Relaxed structures from a DFT study of the aqueous equilibrium [Fe(H2O)6]³⁺ + CHN4⁻ ⇌ [Fe(CH2N4)(OH)(H2O)4]²⁺ + H2O; ligand, in any protonation state: tetrazolate

They can include metastable forms and fragments. Learned potentials proposed many of the starting structures.

A dissolved species (1 C, 1 Fe, 11 H, 4 N and 5 O atoms, charge +2, sextet), relaxed in B3LYP-D4 in a continuum of water:
22
pbc="F F F"
Fe -0.094 0.583 -0.449
C 1.527 -2.079 0.082
N 0.561 -1.249 0.444
N -0.018 -1.761 1.551
N 0.553 -2.861 1.875
N 1.518 -3.074 0.971
H 2.201 -1.981 -0.766
O 1.195 0.553 -1.74
O -1.58 0.517 1.109
O -1.548 -0.445 -1.544
O 1.035 1.708 0.909
O -1.055 2.363 -1.045
H -0.838 3.16 -0.532
H 1.735 2.268 0.534
H -1.49 -0.39 -2.513
H 1.229 1.206 -2.458
H -1.688 1.324 1.639
H 2.12 -3.902 1.02
H -2.48 -0.299 -1.31
H -1.424 -0.212 1.742
H 0.568 2.246 1.571
H -2.027 2.327 -1.089

A dissolved species (1 C, 1 Fe, 11 H, 4 N and 5 O atoms, charge +2, sextet), relaxed in B3LYP-D4 in a continuum of water:
22
pbc="F F F"
Fe -0.142 0.846 0.35
C 1.05 -2.807 -1.391
N 0.157 -2.005 -0.845
N 0.82 -0.869 -0.577
N 2.06 -0.929 -0.926
N 2.216 -2.139 -1.438
H 0.896 -3.824 -1.746
O -0.706 1.465 -1.575
O -1.857 -0.422 0.181
O 0.248 -0.049 2.199
O 1.325 1.92 0.424
O -1.497 2.193 1.219
H 3.126 -2.448 -1.794
H -0.429 2.359 -1.839
H -1.652 1.394 -1.791
H -1.6 -1.312 -0.14
H -2.393 -0.556 0.981
H 0.644 0.523 2.879
H -0.489 -0.517 2.626
H 1.607 2.505 -0.298
H -2.277 1.829 1.672
H -1.106 2.842 1.828

A dissolved species (1 C, 1 Fe, 11 H, 4 N and 5 O atoms, charge +2, sextet), relaxed in B3LYP-D4 in a continuum of water:
22
pbc="F F F"
Fe -0.31 -0.34 -1.051
C 1.392 0.769 2.703
N 1.459 0.281 1.478
N 0.205 0.337 1.006
N -0.62 0.826 1.867
N 0.11 1.102 2.935
H 2.207 0.89 3.413
O -2.204 0.404 -0.555
O 0.162 1.626 -1.627
O -0.672 -2.185 -0.124
O -0.761 -1.015 -2.683
O 1.756 -0.665 -1.116
H -0.314 1.508 3.776
H -2.377 0.649 0.372
H -2.964 -0.126 -0.852
H -0.572 2.151 -1.99
H 0.9 1.717 -2.254
H -0.089 -2.477 0.598
H -0.756 -2.942 -0.73
H -0.783 -0.458 -3.479
H 2.186 -0.518 -0.247
H 2.046 -1.535 -1.439

A dissolved species (1 C, 1 Fe, 11 H, 4 N and 5 O atoms, charge +2, sextet), relaxed in B3LYP-D4 in a continuum of water:
22
pbc="F F F"
Fe -0.191 -0.851 -0.352
C -1.015 3.258 0.171
N -1.269 2.072 -0.349
N -0.323 1.264 0.15
N 0.49 1.884 0.94
N 0.067 3.135 0.963
H -1.565 4.183 0.007
O 1.457 -0.796 1.022
O 1.236 -0.435 -1.819
O -1.275 -1.359 1.355
O 0.203 -2.883 -0.641
O -1.638 -0.703 -1.454
H 0.548 3.846 1.523
H 2.273 -1.233 0.725
H 1.723 0.08 1.357
H 2.156 -0.704 -1.66
H 1.022 -0.685 -2.734
H -0.815 -1.837 2.066
H -2.137 -1.792 1.23
H 1.058 -3.122 -1.039
H 0.083 -3.47 0.126
H -2.088 0.148 -1.588

A dissolved species (1 C, 1 Fe, 11 H, 4 N and 5 O atoms, charge +2, sextet), relaxed in B3LYP-D4 in a continuum of water:
22
pbc="F F F"
Fe -0.924 0.414 0.267
C 1.89 -0.599 -1
N 0.931 -0.717 -0.096
N 1.252 -1.768 0.69
N 2.358 -2.289 0.303
N 2.769 -1.573 -0.748
H 1.962 0.139 -1.795
O -0.278 1.623 -1.33
O -1.761 -0.878 -1.155
O 0.288 1.623 1.485
O -2.476 1.289 0.666
O -1.202 -1.026 1.761
H -0.43 -1.621 1.861
H 3.64 -1.798 -1.238
H -0.03 2.534 -1.096
H -0.888 1.691 -2.085
H -1.23 -1.175 -1.914
H -2.627 -0.614 -1.51
H 1.094 1.246 1.878
H -0.176 2.089 2.202
H -2.743 2.101 0.204
H -1.42 -0.692 2.648

A dissolved species (1 C, 1 Fe, 13 H, 4 N and 6 O atoms, charge +2, sextet), relaxed in B3LYP-D4 in a continuum of water:
25
pbc="F F F"
Fe 0.37 0.671 0.494
C -1.581 -1.642 -2.71
N -1.538 -0.667 -1.82
N -0.368 -0.807 -1.183
N 0.302 -1.81 -1.634
N -0.442 -2.343 -2.591
H -2.379 -1.858 -3.418
O -0.586 -0.772 1.717
O -0.376 2.056 2.036
O 2.045 1.195 1.828
O 1.057 1.801 -0.778
O 1.955 -0.867 0.316
O -1.693 1.309 -0.038
H -0.126 -3.165 -3.114
H -0.214 -1.669 1.732
H -0.755 -0.528 2.642
H -0.056 1.901 2.941
H -1.346 2.034 2.094
H 2.147 2.149 1.985
H 2.895 0.902 1.458
H 0.539 2.013 -1.571
H 2.09 -1.378 1.132
H 1.797 -1.531 -0.383
H -2.031 0.775 -0.794
H -1.705 2.232 -0.341

A dissolved species (1 C, 1 Fe, 11 H, 4 N and 5 O atoms, charge +2, sextet), relaxed in B3LYP-D4 in a continuum of water:
22
pbc="F F F"
Fe -0.265 -0.337 -0.572
C -0.123 0.081 2.559
N 0.306 0.414 1.352
N 1.231 1.385 1.505
N 1.381 1.654 2.749
N 0.545 0.851 3.419
H -0.871 -0.667 2.814
O 1.285 0.982 -1.278
O 1.294 -1.725 -0.55
O -0.535 -0.762 -2.624
O -1.552 1.29 -0.847
O -1.529 -1.458 0.118
H 1.648 1.545 -0.567
H 0.482 0.883 4.441
H 1.051 1.578 -2.009
H 1.057 -2.668 -0.559
H 2.023 -1.609 -1.183
H -0.183 -1.621 -2.917
H -1.454 -0.725 -2.94
H -1.318 1.951 -1.521
H -2.495 1.087 -0.967
H -1.979 -2.129 -0.422

A dissolved species (1 C, 1 Fe, 11 H, 4 N and 5 O atoms, charge +2, sextet), relaxed in B3LYP-D4 in a continuum of water:
22
pbc="F F F"
Fe -0.361 -0.37 -0.538
C -0.21 0.292 2.549
N 0.275 0.463 1.329
N 1.317 1.316 1.424
N 1.484 1.669 2.645
N 0.542 1.04 3.359
H -1.051 -0.331 2.847
O 1.166 0.915 -1.35
O 1.142 -1.821 -0.433
O -0.717 -0.91 -2.548
O -1.594 1.288 -0.868
O -1.643 -1.424 0.222
H 1.691 1.354 -0.652
H 0.472 1.164 4.373
H 1.806 0.497 -1.951
H 1.89 -1.761 -1.052
H 0.855 -2.75 -0.428
H -0.636 -0.194 -3.201
H -0.176 -1.645 -2.886
H -2.544 1.113 -0.978
H -1.342 1.912 -1.57
H -2.366 -1.818 -0.292

A dissolved species (1 C, 1 Fe, 11 H, 4 N and 5 O atoms, charge +2, sextet), relaxed in B3LYP-D4 in a continuum of water:
22
pbc="F F F"
Fe 0.307 0.606 0.527
C -0.737 -2.682 -1.894
N -0.959 -1.49 -1.376
N 0.109 -1.237 -0.602
N 0.966 -2.201 -0.616
N 0.447 -3.112 -1.422
H -1.377 -3.235 -2.578
O 1.001 1.579 -1.185
O -0.772 -0.24 2.099
O -1.659 0.955 -0.277
O 0.056 2.494 1.423
O 1.959 0.192 1.175
H 0.94 -3.991 -1.611
H 0.429 2.238 -1.616
H 1.893 1.963 -1.147
H -1.664 0.102 2.279
H -0.323 -0.33 2.956
H -1.791 1.8 -0.738
H -1.901 0.249 -0.912
H -0.107 2.484 2.382
H 0.782 3.126 1.279
H 2.4 0.73 1.854

A dissolved species (1 C, 1 Fe, 11 H, 4 N and 5 O atoms, charge +2, sextet), relaxed in B3LYP-D4 in a continuum of water:
22
pbc="F F F"
Fe 0.396 -0.627 0.437
C -1.221 2.26 -2.171
N -1.121 1.662 -1
N -0.197 0.703 -1.171
N 0.272 0.68 -2.373
N -0.362 1.651 -3.009
H -1.869 3.093 -2.436
O 0.655 -1.636 2.267
O -0.898 0.664 1.571
O -1.315 -1.779 0.11
O 1.849 0.745 1.028
O 1.491 -1.642 -0.607
H -0.17 1.847 -3.997
H 1.5 -1.47 2.72
H 0.557 -2.603 2.226
H -1.557 0.23 2.138
H -1.389 1.273 0.981
H -1.188 -2.718 -0.108
H -2.036 -1.735 0.761
H 1.719 1.233 1.859
H 2.779 0.463 1.005
H 2.107 -2.293 -0.233

A dissolved species (1 C, 1 Fe, 11 H, 4 N and 5 O atoms, charge +2, sextet), relaxed in B3LYP-D4 in a continuum of water:
22
pbc="F F F"
Fe -0.146 0.846 0.35
C 1.04 -2.815 -1.381
N 0.151 -2.012 -0.831
N 0.813 -0.872 -0.579
N 2.049 -0.931 -0.94
N 2.204 -2.144 -1.445
H 0.886 -3.836 -1.727
O -0.71 1.463 -1.577
O -1.86 -0.422 0.189
O 0.249 -0.048 2.198
O 1.322 1.919 0.413
O -1.5 2.192 1.218
H 3.111 -2.452 -1.81
H -0.432 2.357 -1.84
H -1.656 1.391 -1.795
H -1.605 -1.316 -0.123
H -2.399 -0.545 0.988
H 0.731 0.494 2.845
H -0.503 -0.441 2.673
H 1.618 2.478 -0.325
H -2.257 1.826 1.707
H -1.105 2.869 1.794

A dissolved species with 12 outer waters (1 C, 1 Fe, 35 H, 4 N and 17 O atoms, charge +2, sextet), relaxed in B3LYP-D4 in a continuum of water:
58
pbc="F F F"
Fe 0.069 -0.061 -0.196
C 1.94 -2.503 0.504
N 0.698 -2.043 0.456
N -0.108 -3.057 0.823
N 0.592 -4.102 1.091
N 1.872 -3.775 0.897
H 2.85 -1.955 0.268
O 1.414 0.024 -1.491
O -1.429 -0.046 1.299
O -1.32 -0.949 -1.393
O 1.274 0.693 1.326
O -0.711 1.838 -0.69
H -0.373 2.583 -0.12
H 1.914 1.422 1.076
H -1.264 -0.774 -2.378
H 1.179 0.563 -2.273
H -1.338 0.591 2.039
H 2.651 -4.482 1.051
H -2.284 -0.926 -1.132
H -1.972 -0.825 1.57
H 0.743 1.07 2.067
H -1.713 1.859 -0.646
O -3.848 -0.907 -0.576
H -3.71 -1.481 0.207
H -4.503 -1.361 -1.16
O 0.336 3.732 0.892
H 0.216 4.67 0.68
H 1.297 3.536 0.777
O -0.543 2.011 2.878
H -0.485 2.279 3.807
H -0.336 2.806 2.336
O 4.726 3.277 2.623
H 4.636 4.178 2.972
H 4.64 2.706 3.403
O 3.914 1.018 -1.179
H 3.028 0.589 -1.309
H 4.184 1.312 -2.062
O 0.178 1.884 -3.308
H -0.205 2.114 -2.431
H 0.376 2.719 -3.756
O 2.872 2.715 0.669
H 3.541 2.911 1.369
H 3.352 2.253 -0.063
O -3.369 1.806 -0.692
H -3.764 2.268 0.063
H -3.627 0.86 -0.582
O 3.871 -5.543 1.283
H 3.84 -6.301 0.676
H 3.868 -5.936 2.171
O -2.771 -2.369 1.541
H -1.931 -2.816 1.285
H -3.054 -2.773 2.375
O -5.628 -2.071 -2.3
H -5.481 -3.021 -2.438
H -6.551 -2.009 -2.006
O -1.102 -0.415 -3.982
H -0.691 0.48 -3.906
H -1.963 -0.268 -4.404

A dissolved species with 12 outer waters (1 C, 1 Fe, 35 H, 4 N and 17 O atoms, charge +2, sextet), relaxed in B3LYP-D4 in a continuum of water:
58
pbc="F F F"
Fe -0.568 0.478 0.341
C 1.18 -3.282 -0.664
N 0.297 -2.538 -0.019
N 0.576 -1.276 -0.364
N 1.578 -1.221 -1.18
N 1.968 -2.469 -1.381
H 1.265 -4.366 -0.631
O -0.846 1.034 -1.695
O -2.18 -0.832 -0.005
O -0.381 -0.248 2.241
O 0.9 1.604 0.48
O -2.028 1.842 0.982
H 2.795 -2.701 -2.039
H -0.115 1.641 -1.995
H -1.688 1.565 -1.779
H -2.298 -1.123 -0.945
H -3.046 -0.577 0.38
H -0.052 0.399 2.925
H -1.16 -0.728 2.639
H 1.108 2.172 -0.289
H -2.804 1.374 1.386
H -1.682 2.495 1.666
O -1.714 -3.694 1.667
H -2.412 -4.018 1.077
H -1.058 -3.26 1.072
O 1.232 2.66 -2.132
H 1.235 3.449 -2.694
H 2.024 2.123 -2.376
O 4.051 -0.772 -4.537
H 4.925 -0.496 -4.854
H 3.807 -0.118 -3.84
O -3.972 0.161 1.778
H -4.919 0.261 1.957
H -3.614 -0.483 2.436
O -1.902 -1.414 -2.61
H -2.62 -1.318 -3.254
H -1.426 -0.559 -2.626
O -1.008 3.481 2.77
H -1.65 3.861 3.389
H -0.444 2.876 3.31
O 2.776 1.797 2.387
H 2.148 1.691 1.622
H 3.336 1.006 2.37
O 3.947 -3.018 -3.039
H 4.069 -2.221 -3.622
H 4.794 -3.141 -2.583
O -3.035 2.559 -1.544
H -3.884 2.119 -1.707
H -2.895 2.495 -0.576
O -2.472 -1.61 3.189
H -2.279 -2.447 2.684
H -2.47 -1.848 4.128
O 0.591 1.579 3.932
H 0.713 1.389 4.874
H 1.497 1.668 3.533
O 3.204 0.818 -2.438
H 3.946 1.021 -1.847
H 2.661 0.159 -1.951
